Relaxed crystal structures

Hf2Ga2N (P63/mmc), relaxed in r2SCAN:
{"group": "P6_3/mmc", "cell": {"a": 3.144, "c": 19.328}, "sites": [["Hf", "4f", "1/3", "2/3", 0.6771], ["Ga", "4e", 0, 0, 0.0636], ["N", "2c", "1/3", "2/3", 0.25]]}

Hf2Ga2N (P-3m1), relaxed in r2SCAN:
{"group": "P-3m1", "cell": {"a": 3.252, "c": 8.499}, "sites": [["Hf", "2d", "1/3", "2/3", 0.1465], ["Ga", "2d", "1/3", "2/3", 0.604], ["N", "1a", 0, 0, 0]]}

Hf6N5 (P63/mcm), relaxed in r2SCAN:
{"group": "P6_3/mcm", "cell": {"a": 5.448, "c": 10.984}, "sites": [["N", "4d", "1/3", "2/3", 0], ["Hf", "12k", 0.3389, 0, 0.1186], ["N", "6g", 0.6625, 0, 0.25]]}

Hf2Ga2N (P3), relaxed in r2SCAN:
{"group": "P3", "cell": {"a": 5.622, "c": 24.782}, "sites": [["N", "3d", 0.667, 0.0008, 0], ["Hf", "3d", 0.3319, -0.0017, 0.0541], ["N", "1a", 0, 0, 0.1037], ["N", "1b", "1/3", "2/3", 0.1041], ["N", "1c", "2/3", "1/3", 0.1014], ["Hf", "3d", 0.6682, 0.0105, 0.1553], ["Hf", "1c", "2/3", "1/3", 0.2677], ["Ga", "3d", 0.1481, 0.3272, 0.2557], ["Hf", "1a", 0, 0, 0.3586], ["Ga", "3d", 0.4981, -0.0056, 0.3563], ["Hf", "1b", "1/3", "2/3", 0.4514], ["Ga", "3d", 0.8332, 0.6649, 0.453], ["Ga", "3d", 0.6646, 0.833, 0.5474], ["Hf", "1c", "2/3", "1/3", 0.5492], ["Ga", "3d", -0.0056, 0.4981, 0.6443], ["Hf", "1a", 0, 0, 0.6413], ["Ga", "3d", 0.3276, 0.1492, 0.7442], ["Hf", "1b", "1/3", "2/3", 0.733], ["Hf", "3d", 0.011, 0.6675, 0.8448], ["N", "3d", 0.3331, 0.0015, 0.8969], ["Hf", "1a", 0, 0, 0.9459], ["Hf", "1b", "1/3", "2/3", 0.946], ["Hf", "1c", "2/3", "1/3", 0.9459]]}

Hf2Ga2N (P1), relaxed in r2SCAN:
{"group": "P1", "cell": {"a": 5.478, "b": 5.491, "c": 43.573, "alpha": 90.59, "beta": 90.61, "gamma": 120.01}, "sites": [["N", "1a", 0, 0, 0], ["N", "1a", 0.334, 0.666, 0], ["N", "1a", 0.6671, 0.3328, 0], ["Hf", "1a", 0.3391, 0.0048, 0.0305], ["Hf", "1a", 0.006, 0.3375, 0.0309], ["Hf", "1a", 0.672, 0.672, 0.0308], ["N", "1a", 0.6783, 0.0094, 0.0595], ["N", "1a", 0.0091, 0.6744, 0.0594], ["N", "1a", 0.3438, 0.3435, 0.0595], ["Hf", "1a", 0.0198, 0.0142, 0.0919], ["Hf", "1a", 0.3494, 0.6856, 0.0918], ["Hf", "1a", 0.6779, 0.3436, 0.0918], ["N", "1a", 0.6773, 0.0186, 0.1234], ["N", "1a", 0.0303, 0.6958, 0.1234], ["N", "1a", 0.3544, 0.3431, 0.1235], ["Hf", "1a", 0.3609, 0.025, 0.1608], ["Hf", "1a", 0.0244, 0.3568, 0.1494], ["Hf", "1a", 0.6916, 0.6898, 0.1498], ["Ga", "1a", 0.9078, 0.0338, 0.2015], ["Ga", "1a", 0.3647, 0.5719, 0.2015], ["Ga", "1a", 0.8255, 0.4913, 0.2023], ["Ga", "1a", 0.3758, 0.03, 0.229], ["Ga", "1a", 0.9108, 0.0584, 0.2591], ["Ga", "1a", 0.3634, 0.5563, 0.2595], ["Ga", "1a", 0.8531, 0.5199, 0.2617], ["Hf", "1a", 0.3783, 0.0441, 0.2919], ["Ga", "1a", 0.6926, 0.7689, 0.307], ["Hf", "1a", 0.0625, 0.3853, 0.3186], ["Ga", "1a", 0.5722, 0.3749, 0.3444], ["Ga", "1a", 0.0783, 0.8831, 0.3479], ["Hf", "1a", 0.5803, 0.8972, 0.3673], ["Ga", "1a", 0.2011, 0.342, 0.3825], ["Hf", "1a", 0.8533, 0.5468, 0.4008], ["Ga", "1a", 0.3616, 0.0415, 0.4189], ["Ga", "1a", 0.86, 0.0414, 0.4257], ["Hf", "1a", 0.3588, 0.5498, 0.4446], ["Ga", "1a", 0.7253, 0.3572, 0.4616], ["Hf", "1a", 0.0929, 0.9188, 0.4772], ["Ga", "1a", 0.5935, 0.9115, 0.4967], ["Ga", "1a", 0.0945, 0.4124, 0.5032], ["Hf", "1a", 0.6009, 0.4267, 0.5227], ["Ga", "1a", 0.2385, 0.8704, 0.5384], ["Hf", "1a", 0.8773, 0.0682, 0.5554], ["Ga", "1a", 0.385, 0.566, 0.5742], ["Ga", "1a", 0.8887, 0.5685, 0.581], ["Hf", "1a", 0.3866, 0.0799, 0.5992], ["Ga", "1a", 0.739, 0.8792, 0.6175], ["Hf", "1a", 0.1231, 0.4401, 0.6325], ["Ga", "1a", 0.6282, 0.4343, 0.6523], ["Ga", "1a", 0.1253, 0.9256, 0.6555], ["Hf", "1a", 0.6264, 0.9485, 0.6814], ["Ga", "1a", 0.2536, 0.3319, 0.6929], ["Hf", "1a", 0.9482, 0.6154, 0.7082], ["Ga", "1a", 0.4743, 0.1419, 0.7383], ["Ga", "1a", 0.9477, 0.0947, 0.7405], ["Ga", "1a", 0.4476, 0.6429, 0.7408], ["Ga", "1a", 0.9584, 0.6162, 0.771], ["Ga", "1a", 0.4281, 0.6363, 0.7986], ["Ga", "1a", 0.9666, 0.0938, 0.7982], ["Ga", "1a", 0.5053, 0.1715, 0.7978], ["Hf", "1a", 0.9737, 0.6398, 0.8392], ["Hf", "1a", 0.6428, 0.9763, 0.8506], ["Hf", "1a", 0.3096, 0.3091, 0.8502], ["N", "1a", 0.6563, 0.6462, 0.8765], ["N", "1a", 0.3035, 0.9704, 0.8766], ["N", "1a", 0.9808, 0.3232, 0.8766], ["Hf", "1a", 0.9854, 0.9806, 0.9082], ["Hf", "1a", 0.3141, 0.6511, 0.9081], ["Hf", "1a", 0.656, 0.3226, 0.9082], ["N", "1a", 0.3251, 0.9912, 0.9406], ["N", "1a", 0.9901, 0.3222, 0.9405], ["N", "1a", 0.6559, 0.6567, 0.9405], ["Hf", "1a", 0.6622, 0.994, 0.9691], ["Hf", "1a", 0.995, 0.6611, 0.9695], ["Hf", "1a", 0.328, 0.3281, 0.9692]]}

Hf2Ga2N (Pmmn), relaxed in r2SCAN:
{"group": "Pmmn", "origin": 2, "cell": {"a": 3.156, "b": 4.676, "c": 10.419}, "sites": [["Hf", "2b", 0.25, 0.75, 0.0657], ["N", "2a", 0.25, 0.25, 0.0796], ["Hf", "2b", 0.25, 0.75, 0.7683], ["Ga", "2b", 0.25, 0.75, 0.3257], ["Ga", "2a", 0.25, 0.25, 0.4701]]}

Hf2Ga2N (P4/nmm), relaxed in r2SCAN:
{"group": "P4/nmm", "origin": 2, "cell": {"a": 3.81, "c": 12.473}, "sites": [["N", "2a", 0.75, 0.25, 0], ["Hf", "2c", 0.25, 0.25, 0.0712], ["Ga", "2c", 0.25, 0.25, 0.722], ["Hf", "2c", 0.25, 0.25, 0.3239], ["Ga", "2b", 0.75, 0.25, 0.5]]}

Hf2Ga2N (P-1), relaxed in r2SCAN:
{"group": "P-1", "cell": {"a": 5.444, "b": 5.444, "c": 22.529, "alpha": 83.24, "beta": 87.97, "gamma": 71.43}, "sites": [["Hf", "2i", -0.0005, 0.4206, 0.1578], ["Hf", "2i", 0.1958, 0.6975, 0.9963], ["Hf", "2i", 0.2144, 0.5559, 0.3162], ["Hf", "2i", 0.2212, 0.8797, 0.6825], ["Hf", "2i", 0.2518, 0.0492, 0.3928], ["Hf", "2i", 0.2494, 0.5182, 0.4607], ["Hf", "2i", 0.2499, 0.9802, 0.5389], ["Hf", "2i", 0.2536, 0.4444, 0.607], ["Ga", "2i", 0.0211, 0.0982, 0.7896], ["Ga", "2i", 0.0386, 0.9345, 0.1048], ["Ga", "2i", 0.2848, 0.0708, 0.267], ["Ga", "2i", 0.2868, 0.2134, 0.944], ["Ga", "2i", 0.2955, 0.3489, 0.7328], ["Ga", "2i", 0.3147, 0.1849, 0.0561], ["Ga", "2i", 0.4864, 0.4868, 0.1048], ["Ga", "2i", 0.4925, 0.6262, 0.7896], ["N", "2i", 0.0002, 0.7331, 0.5341], ["N", "2i", 0.0007, 0.1969, 0.6086], ["N", "2i", 0.4988, 0.3032, 0.3913], ["N", "2i", 0.4997, 0.7664, 0.4661]]}
